Relaxed structures from a DFT study of In on Si's site next to interstitial Na in Si (Fd-3m)

They can include metastable forms and reference structures, such as a clean host or a free molecule. Learned potentials proposed many of the starting structures, and made any amorphous part.

A periodic cell (InNaSi255), relaxed in HSE06:
257
Lattice="-10.8781 10.8781 10.8781 10.8781 -10.8781 10.8781 10.8781 10.8781 -10.8781" pbc="T T T"
Si 10.878 8.165 -8.15
Si 8.162 10.875 -8.159
Si 14.955 6.797 -6.798
Si 6.806 9.513 -6.801
Si 9.519 12.231 -6.792
Si 8.161 8.154 -5.439
Si 5.454 10.868 -5.429
Si 6.796 6.799 -4.082
Si 12.236 6.801 -4.084
Si 9.516 9.523 -4.085
Si 6.806 12.24 -4.074
Si 4.161 15.04 -4.021
Si 8.156 5.442 -2.725
Si 13.593 5.44 -2.725
Si 5.435 8.162 -2.723
Si 10.879 8.171 -2.733
Si 2.752 10.891 -2.684
Si 8.16 10.878 -2.716
Si 5.46 13.595 -2.695
Si 2.716 16.339 -2.695
Si 1.358 4.078 -1.358
Si 6.784 4.085 -1.374
Si 12.233 4.084 -1.371
Si 17.674 4.072 -1.358
Si 4.073 6.802 -1.363
Si 9.513 6.822 -1.383
Si 14.95 6.796 -1.358
Si 6.796 9.521 -1.36
Si 4.105 12.235 -1.326
Si 1.356 14.983 -1.326
Si 0 0 0.001
Si 2.716 2.719 -0.002
Si 8.133 2.716 -0.021
Si 13.607 2.73 -0.02
Si -0.001 5.404 0.035
Si 5.431 5.442 -0.003
Si 10.88 5.476 -0.038
Si 2.714 8.161 -0.002
Si 8.156 8.164 -0.003
Si -0.002 10.877 0.004
Si 5.458 10.878 0.022
Si 2.722 13.601 0.007
Si 0 16.336 0.022
Si 6.764 1.356 1.334
Si 12.24 1.362 1.307
Si 9.46 4.162 1.277
Si 4.079 -1.357 1.364
Si 9.519 -1.359 1.368
Si 1.36 1.358 1.361
Si 17.687 1.355 1.354
Si -1.361 4.056 1.382
Si 4.073 4.081 1.357
Si 14.959 4.081 1.358
Si 1.358 6.797 1.361
Si 6.784 6.813 1.354
Si 12.233 6.81 1.354
Si -1.363 9.516 1.361
Si 4.074 9.521 1.359
Si 9.516 9.521 1.359
Si 1.36 12.238 1.36
Si 6.81 12.238 1.374
Si -1.358 14.953 1.359
Si 4.081 14.959 1.365
Si 1.359 17.689 1.374
Si -1.358 20.395 1.359
Si 13.704 -0.084 2.612
Si 10.794 2.827 2.612
Si 5.441 -2.717 2.725
Si 2.719 0.001 2.721
Si 8.122 0.013 2.687
Si 0.002 2.706 2.733
Si 5.431 2.723 2.716
Si 16.336 2.73 2.709
Si -2.715 5.44 2.723
Si 2.716 5.441 2.72
Si 8.133 5.46 2.722
Si 13.608 5.459 2.709
Si 0 8.159 2.719
Si 5.429 8.166 2.72
Si 10.874 8.163 2.719
Si -2.72 10.879 2.719
Si 2.717 10.879 2.719
Si 8.165 10.878 2.728
Si 0.001 13.596 2.719
Si 5.44 13.597 2.722
Si -2.713 16.307 2.72
Si 2.718 16.319 2.722
Si 12.32 -1.463 3.996
Si 9.414 1.443 3.996
Si 9.52 -4.078 4.085
Si 1.36 -1.356 4.082
Si 6.799 -1.358 4.085
Na 12.215 1.337 4.101
Si 4.078 1.36 4.079
Si 15.01 1.362 4.076
Si -4.069 4.084 4.083
Si 1.36 4.078 4.08
Si 6.764 4.105 4.082
Si 12.24 4.132 4.077
Si -1.356 6.801 4.08
Si 4.065 6.811 4.079
Si 9.512 6.806 4.077
Si -4.078 9.523 4.08
Si 1.356 9.522 4.078
Si 6.796 9.52 4.079
Si 12.231 9.519 4.086
Si -1.357 12.235 4.078
Si 4.077 12.237 4.079
Si -4.068 14.943 4.079
Si 1.358 14.956 4.078
Si 6.796 14.956 4.081
Si -1.359 17.675 4.079
Si 13.63 -2.755 5.425
Si 2.719 -2.719 5.438
Si 0.001 -0.001 5.44
Si 5.435 -0.002 5.44
Si -2.716 2.719 5.442
Si 2.719 2.718 5.437
Si 8.122 2.752 5.426
Si 0 5.438 5.438
Si -5.402 5.477 5.437
Si 5.416 5.458 5.439
Si 10.867 5.454 5.449
Si -2.707 8.171 5.437
Si 2.71 8.165 5.439
Si 8.154 8.161 5.439
Si -0.002 10.877 5.437
Si 5.437 10.879 5.438
Si -2.713 13.589 5.439
Si 2.706 13.584 5.437
Si -5.42 16.295 5.439
Si 0 16.316 5.438
Si 5.403 16.282 5.439
Si 8.09 -2.787 5.45
Si 13.705 2.827 5.523
In 10.721 -0.157 5.595
Si 9.515 -6.801 6.801
Si 6.746 -4.132 6.801
Si 12.231 -4.078 6.796
Si 4.077 -1.362 6.801
Si 14.949 -1.359 6.797
Si 1.36 1.356 6.795
Si 6.799 1.354 6.796
Si -1.358 4.08 6.8
Si 4.079 4.075 6.796
Si 9.519 4.071 6.797
Si -4.056 6.822 6.804
Si 1.359 6.797 6.797
Si 6.798 6.796 6.796
Si 12.24 6.806 6.804
Si -6.799 9.521 6.8
Si -1.355 9.523 6.8
Si 4.079 9.517 6.796
Si 9.523 9.517 6.793
Si -4.082 12.238 6.797
Si 1.352 12.231 6.798
Si 6.801 12.236 6.794
Si 4.056 14.935 6.799
Si -1.362 14.958 6.796
Si 12.32 1.443 6.902
Si 9.306 -1.572 7.01
Si 8.171 10.88 8.145
Si 10.878 -8.158 8.158
Si 8.153 -5.447 8.164
Si 13.592 -5.437 8.156
Si 10.866 -2.787 8.226
Si 5.43 -2.725 8.164
Si 2.719 0.001 8.158
Si 8.09 -0.011 8.226
Si -0.001 2.711 8.152
Si 5.441 2.714 8.156
Si 10.891 2.752 8.194
Si -2.715 5.442 8.161
Si 2.718 5.429 8.151
Si 8.161 5.435 8.155
Si -5.437 8.164 8.161
Si -0.001 8.155 8.156
Si 5.441 8.156 8.153
Si 10.877 8.161 8.162
Si -2.724 10.878 8.156
Si 2.719 10.875 8.154
Si -5.449 13.597 8.151
Si -0.004 13.597 8.154
Si 5.439 13.594 8.153
Si 1.358 -1.356 9.516
Si 12.231 -1.358 9.517
Si -1.359 1.36 9.52
Si 4.077 1.358 9.52
Si 9.52 1.354 9.517
Si -4.066 4.085 9.533
Si 1.359 4.065 9.506
Si 6.802 4.074 9.515
Si -6.794 6.813 9.532
Si -1.358 6.799 9.521
Si 4.084 6.784 9.504
Si 9.52 6.796 9.518
Si -9.519 9.52 9.52
Si -4.08 9.521 9.521
Si 1.362 9.513 9.511
Si 6.822 9.513 9.495
Si -6.814 12.238 9.506
Si -1.366 12.24 9.511
Si 4.084 12.233 9.507
Si 9.515 -4.132 9.57
Si 6.746 -1.362 9.57
Si 5.476 10.88 10.84
Si 8.163 -8.162 10.877
Si 5.44 -5.438 10.877
Si 2.715 -2.715 10.877
Si 8.153 -2.725 10.886
Si 0 0.001 10.879
Si 5.403 0 10.913
Si -2.713 2.718 10.888
Si 2.718 2.717 10.876
Si 8.16 2.714 10.876
Si -5.437 5.442 10.885
Si 0 5.417 10.859
Si 5.442 5.432 10.875
Si 2.716 8.133 10.857
Si -8.16 8.166 10.888
Si -2.717 8.162 10.881
Si 8.163 8.156 10.875
Si -5.462 10.878 10.859
Si -0.011 10.868 10.862
Si 6.796 -4.082 12.245
Si 1.358 1.36 12.239
Si 6.796 1.358 12.239
Si -1.358 4.08 12.242
Si 4.081 4.073 12.236
Si -4.076 6.802 12.243
Si 1.356 6.765 12.212
Si 6.812 6.784 12.232
Si 4.161 9.46 12.155
Si 4.056 -1.36 12.26
Si 5.439 -2.715 13.601
Si 2.706 0.002 13.611
Si 0.001 2.72 13.599
Si 5.44 2.717 13.598
Si -2.718 5.441 13.603
Si 2.723 5.432 13.594
Si 0.013 8.123 13.565
Si 5.46 8.133 13.601
Si 4.084 -4.068 14.962
Si -1.357 1.361 14.96
Si 4.077 1.36 14.958
Si 1.36 4.079 14.957
Si 4.105 6.765 14.96
Si 2.719 -2.715 16.32
Si -0.002 0.001 16.318
Si 5.438 0.001 16.316
Si -2.72 2.72 16.316
Si 2.717 2.72 16.316
Si -0.002 5.435 16.318
Si 1.356 1.361 17.673
Si 4.074 4.08 17.674
Si 2.71 0 19.03
Si -1.356 1.358 20.394

A periodic cell (InNaSi255), relaxed in DD-r2SCAN (8.5% exact exchange):
257
Lattice="-10.8755 10.8755 10.8755 10.8755 -10.8755 10.8755 10.8755 10.8755 -10.8755" pbc="T T T"
Si 9.518 9.515 -9.517
Si 8.16 10.872 -8.156
Si 10.875 8.163 -8.148
Si 14.951 6.795 -6.795
Si 6.804 9.51 -6.799
Si 9.516 12.229 -6.79
Si 10.875 5.437 -5.438
Si 8.159 8.153 -5.437
Si 5.453 10.865 -5.427
Si 9.514 4.079 -4.081
Si 6.794 6.797 -4.08
Si 12.233 6.8 -4.082
Si 9.514 9.521 -4.083
Si 6.804 12.237 -4.072
Si 4.159 15.036 -4.02
Si 8.154 5.441 -2.724
Si 13.59 5.439 -2.724
Si 5.434 8.16 -2.721
Si 10.876 8.169 -2.731
Si 2.75 10.888 -2.683
Si 8.159 10.875 -2.715
Si 5.458 13.591 -2.694
Si 2.715 16.335 -2.694
Si 1.357 4.077 -1.357
Si 6.782 4.084 -1.373
Si 12.23 4.084 -1.37
Si 17.67 4.071 -1.357
Si 4.072 6.801 -1.363
Si 9.51 6.82 -1.382
Si 14.946 6.795 -1.357
Si 6.794 9.519 -1.359
Si 4.103 12.232 -1.326
Si 1.356 14.979 -1.326
Si 0 0.001 0.001
Si 2.715 2.718 -0.002
Si 8.131 2.716 -0.021
Si 13.604 2.729 -0.02
Si -0.001 5.403 0.035
Si 5.43 5.441 -0.003
Si 10.877 5.475 -0.037
Si 2.713 8.159 -0.002
Si 8.154 8.162 -0.003
Si -0.002 10.874 0.004
Si 5.456 10.876 0.022
Si 2.722 13.598 0.007
Si 0 16.332 0.022
Si 6.763 1.356 1.334
Si 12.237 1.362 1.307
Si 9.458 4.16 1.278
Si 4.078 -1.357 1.364
Si 9.516 -1.358 1.367
Si 1.359 1.358 1.361
Si 17.683 1.355 1.354
Si -1.36 4.056 1.382
Si 4.072 4.08 1.358
Si 14.955 4.08 1.358
Si 1.357 6.795 1.361
Si 6.782 6.811 1.354
Si 12.23 6.808 1.355
Si -1.362 9.514 1.362
Si 4.073 9.519 1.359
Si 9.514 9.519 1.359
Si 1.359 12.235 1.36
Si 6.808 12.235 1.374
Si -1.357 14.949 1.359
Si 4.08 14.956 1.366
Si 1.359 17.685 1.374
Si 13.7 -0.085 2.613
Si 10.79 2.826 2.613
Si 5.439 -2.717 2.724
Si 2.719 0.001 2.721
Si 8.12 0.013 2.687
Si 0.002 2.706 2.732
Si 5.43 2.722 2.716
Si 16.333 2.729 2.709
Si -2.714 5.439 2.723
Si 2.715 5.44 2.72
Si 8.131 5.459 2.722
Si 13.604 5.458 2.709
Si 0 8.157 2.719
Si 5.427 8.164 2.72
Si 10.872 8.161 2.719
Si -2.719 10.876 2.719
Si 2.716 10.877 2.719
Si 8.163 10.876 2.728
Si 0.001 13.593 2.719
Si 5.439 13.593 2.722
Si -2.712 16.304 2.72
Si 2.717 16.315 2.722
Si 12.317 -1.463 3.996
Si 9.412 1.442 3.996
Si 9.517 -4.078 4.085
Si 1.36 -1.356 4.082
Si 6.797 -1.358 4.085
Na 12.212 1.337 4.101
Si 4.077 1.36 4.078
Si 15.006 1.362 4.076
Si -4.068 4.084 4.083
Si 1.359 4.077 4.08
Si 6.763 4.104 4.082
Si 12.237 4.131 4.076
Si -1.356 6.8 4.08
Si 4.064 6.809 4.079
Si 9.51 6.805 4.076
Si -4.077 9.52 4.08
Si 1.356 9.519 4.077
Si 6.794 9.518 4.078
Si 12.228 9.517 4.085
Si -1.357 12.232 4.077
Si 4.076 12.234 4.078
Si -4.067 14.94 4.079
Si 1.357 14.952 4.078
Si 6.794 14.952 4.08
Si -1.358 17.671 4.078
Si 10.873 -5.442 5.44
Si 8.09 -2.785 5.45
Si 13.626 -2.754 5.425
Si 2.719 -2.718 5.437
Si 0.001 -0.001 5.439
Si 5.433 -0.002 5.44
Si -2.715 2.719 5.441
Si 2.719 2.717 5.437
Si 8.12 2.751 5.425
Si 0 5.437 5.438
Si -5.401 5.475 5.436
Si 5.415 5.457 5.438
Si 10.864 5.453 5.449
Si -2.707 8.169 5.437
Si 2.71 8.163 5.438
Si 8.152 8.159 5.438
Si -5.439 10.876 5.438
Si -0.002 10.874 5.437
Si 5.436 10.876 5.437
Si -2.713 13.586 5.438
Si 2.705 13.581 5.436
Si -5.419 16.291 5.438
Si 5.403 16.279 5.438
Si 13.7 2.826 5.523
In 10.721 -0.153 5.591
Si 9.513 -6.799 6.8
Si 6.745 -4.13 6.8
Si 12.228 -4.078 6.796
Si 4.076 -1.362 6.8
Si 14.946 -1.358 6.796
Si 1.36 1.356 6.794
Si 6.797 1.353 6.796
Si -1.357 4.079 6.799
Si 4.078 4.074 6.795
Si 9.516 4.071 6.796
Si -4.056 6.82 6.802
Si 1.359 6.795 6.796
Si 6.797 6.795 6.795
Si 12.237 6.805 6.803
Si -6.797 9.519 6.799
Si -1.355 9.521 6.799
Si 4.078 9.515 6.795
Si 9.521 9.515 6.792
Si -4.081 12.235 6.796
Si 1.352 12.228 6.796
Si 6.799 12.234 6.793
Si 4.055 14.932 6.798
Si 12.317 1.442 6.901
Si 9.308 -1.566 7.004
Si 2.717 5.428 8.149
Si 8.169 10.877 8.144
Si -5.448 13.593 8.149
Si 10.876 -8.156 8.156
Si 8.151 -5.446 8.162
Si 13.589 -5.436 8.155
Si 10.863 -2.785 8.223
Si 5.429 -2.724 8.162
Si 2.719 0.001 8.156
Si 8.09 -0.012 8.223
Si 0 2.71 8.15
Si 5.439 2.714 8.155
Si 10.888 2.751 8.192
Si -2.714 5.441 8.159
Si 8.159 5.434 8.154
Si -5.435 8.162 8.159
Si -0.001 8.153 8.154
Si 5.44 8.154 8.151
Si 10.875 8.159 8.161
Si -2.724 10.875 8.154
Si 2.718 10.872 8.152
Si -0.004 13.594 8.152
Si 5.438 13.591 8.152
Si 1.357 -1.355 9.514
Si 12.228 -1.358 9.516
Si -1.358 1.36 9.519
Si 4.076 1.358 9.518
Si 9.517 1.353 9.516
Si -4.065 4.084 9.531
Si 1.359 4.064 9.505
Si 6.8 4.073 9.513
Si -6.793 6.811 9.531
Si -1.358 6.797 9.519
Si 4.083 6.783 9.502
Si 9.518 6.795 9.516
Si -9.516 9.518 9.519
Si -4.079 9.519 9.519
Si 1.361 9.51 9.509
Si 6.82 9.511 9.493
Si -6.812 12.235 9.504
Si -1.366 12.237 9.509
Si 4.083 12.231 9.506
Si 9.513 -4.13 9.568
Si 6.745 -1.362 9.568
Si 5.474 10.877 10.839
Si 8.161 -8.16 10.875
Si 5.438 -5.437 10.875
Si 2.715 -2.714 10.875
Si 8.151 -2.724 10.884
Si 0 0.001 10.877
Si 5.403 0 10.91
Si -2.712 2.718 10.885
Si 2.717 2.716 10.874
Si 8.158 2.714 10.874
Si -5.435 5.441 10.883
Si 0 5.416 10.857
Si 5.44 5.431 10.873
Si 2.715 8.132 10.854
Si -8.159 8.164 10.885
Si -2.717 8.16 10.879
Si 8.161 8.154 10.873
Si -5.46 10.876 10.857
Si -0.011 10.865 10.86
Si 6.794 -4.081 12.243
Si 1.357 1.36 12.237
Si 6.794 1.358 12.237
Si -1.357 4.079 12.24
Si 4.08 4.072 12.233
Si -4.076 6.801 12.241
Si 1.356 6.764 12.21
Si 6.811 6.783 12.23
Si 4.159 9.458 12.154
Si 4.055 -1.36 12.257
Si 5.438 -2.714 13.598
Si 2.705 0.002 13.608
Si 0.001 2.719 13.596
Si 5.439 2.716 13.596
Si -2.718 5.44 13.6
Si 2.722 5.431 13.591
Si 0.012 8.121 13.563
Si 5.458 8.132 13.598
Si 4.083 -4.068 14.959
Si -1.357 1.361 14.957
Si 4.076 1.36 14.955
Si 1.359 4.078 14.954
Si 4.103 6.764 14.957
Si 2.718 -2.714 16.317
Si -0.002 0.001 16.315
Si -2.719 2.719 16.313
Si 2.716 2.719 16.312
Si 1.356 1.361 17.67
Si 4.073 4.079 17.67
Si 2.71 0 19.026
Si -1.356 1.358 20.39

A periodic cell (InNaSi255), relaxed in r2SCAN:
257
Lattice="-10.8885 10.8885 10.8885 10.8885 -10.8885 10.8885 10.8885 10.8885 -10.8885" pbc="T T T"
Si 9.53 9.526 -9.528
Si 10.888 8.173 -8.157
Si 8.17 10.885 -8.166
Si 14.969 6.803 -6.803
Si 6.812 9.522 -6.807
Si 9.528 12.243 -6.798
Si 10.888 5.443 -5.445
Si 8.168 8.162 -5.444
Si 5.459 10.878 -5.433
Si 9.525 4.084 -4.086
Si 6.802 6.805 -4.085
Si 12.248 6.808 -4.087
Si 9.525 9.533 -4.088
Si 6.812 12.252 -4.077
Si 4.165 15.054 -4.025
Si 8.163 5.447 -2.727
Si 13.606 5.445 -2.727
Si 5.44 8.169 -2.725
Si 10.889 8.179 -2.735
Si 2.754 10.901 -2.686
Si 8.168 10.888 -2.718
Si 5.465 13.608 -2.697
Si 2.718 16.354 -2.697
Si 1.359 4.081 -1.359
Si 6.79 4.089 -1.375
Si 12.244 4.088 -1.372
Si 17.691 4.076 -1.358
Si 4.077 6.809 -1.364
Si 9.522 6.829 -1.384
Si 14.964 6.803 -1.358
Si 6.802 9.53 -1.361
Si 4.108 12.246 -1.327
Si 1.357 14.997 -1.327
Si 0 0.001 0.001
Si 2.719 2.721 -0.002
Si 8.14 2.719 -0.021
Si 13.62 2.732 -0.02
Si -0.001 5.41 0.035
Si 5.436 5.447 -0.003
Si 10.89 5.481 -0.037
Si 2.716 8.168 -0.002
Si 8.163 8.172 -0.003
Si -0.002 10.887 0.004
Si 5.463 10.889 0.022
Si 2.725 13.614 0.007
Si 0 16.352 0.022
Si 6.771 1.358 1.336
Si 12.251 1.364 1.308
Si 9.469 4.165 1.279
Si 4.083 -1.358 1.366
Si 9.528 -1.36 1.369
Si 1.361 1.36 1.363
Si 17.704 1.357 1.356
Si -1.362 4.061 1.384
Si 4.077 4.085 1.359
Si 14.973 4.085 1.36
Si 1.359 6.803 1.363
Si 6.79 6.82 1.356
Si 12.244 6.816 1.356
Si -1.364 9.525 1.363
Si 4.078 9.53 1.361
Si 9.525 9.53 1.361
Si 1.361 12.25 1.362
Si 6.817 12.249 1.375
Si -1.359 14.967 1.361
Si 4.085 14.974 1.367
Si 1.36 17.706 1.375
Si 13.717 -0.085 2.615
Si 10.802 2.83 2.615
Si 5.445 -2.72 2.728
Si 2.722 0.001 2.724
Si 8.13 0.013 2.69
Si 0.001 2.709 2.736
Si 5.436 2.726 2.719
Si 16.352 2.732 2.712
Si -2.718 5.445 2.726
Si 2.719 5.446 2.723
Si 8.14 5.466 2.725
Si 13.62 5.464 2.712
Si 0 8.167 2.722
Si 5.434 8.174 2.724
Si 10.885 8.171 2.723
Si -2.722 10.889 2.722
Si 2.72 10.89 2.722
Si 8.172 10.889 2.731
Si 0.001 13.609 2.722
Si 5.445 13.61 2.725
Si -2.715 16.323 2.724
Si 2.72 16.335 2.725
Si 12.332 -1.466 4
Si 9.422 1.444 4
Si 9.529 -4.083 4.089
Si 1.361 -1.358 4.087
Si 6.805 -1.359 4.089
Na 12.226 1.338 4.107
Si 4.082 1.361 4.083
Si 15.025 1.364 4.081
Si -4.073 4.088 4.088
Si 1.361 4.082 4.085
Si 6.771 4.109 4.087
Si 12.251 4.137 4.081
Si -1.357 6.808 4.085
Si 4.068 6.817 4.084
Si 9.521 6.813 4.081
Si -4.081 9.532 4.085
Si 1.357 9.531 4.082
Si 6.802 9.529 4.083
Si 12.242 9.528 4.09
Si -1.358 12.246 4.082
Si 4.081 12.248 4.083
Si -4.072 14.958 4.084
Si 1.359 14.97 4.083
Si 6.803 14.97 4.085
Si -1.36 17.692 4.083
Si 10.886 -5.448 5.446
Si 13.642 -2.758 5.432
Si 2.722 -2.722 5.444
Si 0.001 -0.001 5.446
Si 5.44 -0.002 5.446
Si -2.718 2.722 5.448
Si 2.722 2.72 5.443
Si 8.13 2.754 5.432
Si 0 5.443 5.444
Si -5.408 5.482 5.443
Si 5.422 5.463 5.444
Si -2.71 8.179 5.443
Si 2.713 8.173 5.444
Si 8.162 8.169 5.445
Si -5.446 10.889 5.444
Si -0.002 10.887 5.443
Si 5.443 10.889 5.444
Si -2.716 13.602 5.444
Si 2.708 13.597 5.442
Si -5.426 16.311 5.444
Si 5.409 16.298 5.445
Si 8.099 -2.789 5.456
Si 13.717 2.83 5.53
Si 10.877 5.46 5.455
In 10.733 -0.155 5.6
Si 9.524 -6.807 6.808
Si 6.753 -4.135 6.808
Si 12.243 -4.083 6.804
Si 4.081 -1.363 6.808
Si 14.963 -1.36 6.805
Si 1.361 1.358 6.802
Si 6.805 1.355 6.804
Si -1.359 4.084 6.807
Si 4.083 4.079 6.803
Si 9.528 4.076 6.805
Si -4.06 6.829 6.811
Si 1.361 6.803 6.804
Si 6.805 6.803 6.803
Si 12.251 6.813 6.811
Si -6.805 9.53 6.807
Si -1.357 9.533 6.807
Si 4.083 9.526 6.803
Si 9.532 9.526 6.8
Si -4.086 12.25 6.804
Si 1.354 12.243 6.805
Si 6.807 12.248 6.801
Si 4.06 14.949 6.806
Si 12.332 1.444 6.91
Si 9.318 -1.57 7.015
Si 10.889 -8.166 8.166
Si 8.16 -5.453 8.172
Si 13.605 -5.442 8.165
Si 10.876 -2.789 8.233
Si 5.435 -2.727 8.172
Si 2.722 0.001 8.166
Si 8.099 -0.012 8.233
Si 0 2.713 8.16
Si 5.445 2.717 8.165
Si 10.901 2.754 8.202
Si -2.717 5.447 8.169
Si 2.72 5.434 8.159
Si 8.169 5.441 8.164
Si -5.442 8.172 8.169
Si -0.001 8.162 8.164
Si 5.447 8.164 8.161
Si 10.888 8.169 8.171
Si -2.727 10.888 8.164
Si 2.721 10.885 8.162
Si 8.178 10.89 8.154
Si -5.455 13.609 8.159
Si -0.004 13.61 8.162
Si 5.445 13.607 8.161
Si 1.359 -1.357 9.525
Si 12.243 -1.359 9.527
Si -1.36 1.361 9.53
Si 4.081 1.359 9.53
Si 9.528 1.355 9.527
Si -4.07 4.089 9.542
Si 1.36 4.069 9.516
Si 6.808 4.078 9.524
Si -6.801 6.82 9.542
Si -1.359 6.805 9.53
Si 4.088 6.791 9.513
Si 9.529 6.803 9.527
Si -9.528 9.529 9.53
Si -4.084 9.53 9.53
Si 1.363 9.522 9.52
Si 6.828 9.522 9.504
Si -6.82 12.249 9.516
Si 4.088 12.245 9.517
Si -1.367 12.252 9.52
Si 9.524 -4.135 9.579
Si 6.753 -1.364 9.579
Si 8.171 -8.17 10.888
Si 5.444 -5.443 10.888
Si 2.718 -2.717 10.888
Si 8.16 -2.727 10.897
Si 0 0.001 10.89
Si 5.409 0 10.923
Si -2.715 2.721 10.898
Si 2.72 2.719 10.887
Si 8.168 2.717 10.887
Si -5.442 5.447 10.896
Si 0 5.422 10.87
Si 5.447 5.437 10.886
Si 2.718 8.141 10.867
Si -8.168 8.174 10.898
Si -2.72 8.169 10.892
Si 8.171 8.164 10.886
Si -5.467 10.889 10.87
Si -0.011 10.878 10.873
Si 5.481 10.89 10.851
Si 4.085 4.077 12.248
Si 1.357 6.772 12.224
Si 6.819 6.791 12.244
Si 4.165 9.469 12.167
Si 6.802 -4.086 12.257
Si 4.06 -1.361 12.272
Si 1.359 1.362 12.251
Si 6.803 1.359 12.252
Si -1.359 4.083 12.254
Si -4.08 6.809 12.255
Si 5.445 -2.717 13.614
Si 2.708 0.002 13.624
Si 0.001 2.722 13.613
Si 5.445 2.719 13.612
Si -2.721 5.446 13.616
Si 2.725 5.437 13.607
Si 0.012 8.131 13.579
Si 5.465 8.141 13.614
Si 4.088 -4.072 14.976
Si -1.358 1.362 14.975
Si 4.081 1.362 14.973
Si 1.361 4.083 14.972
Si 4.108 6.772 14.975
Si 2.721 -2.718 16.336
Si -0.002 0.001 16.334
Si -2.722 2.723 16.332
Si 2.72 2.722 16.332
Si 1.357 1.362 17.691
Si 4.078 4.083 17.691
Si 2.713 0 19.048
Si -1.357 1.36 20.414
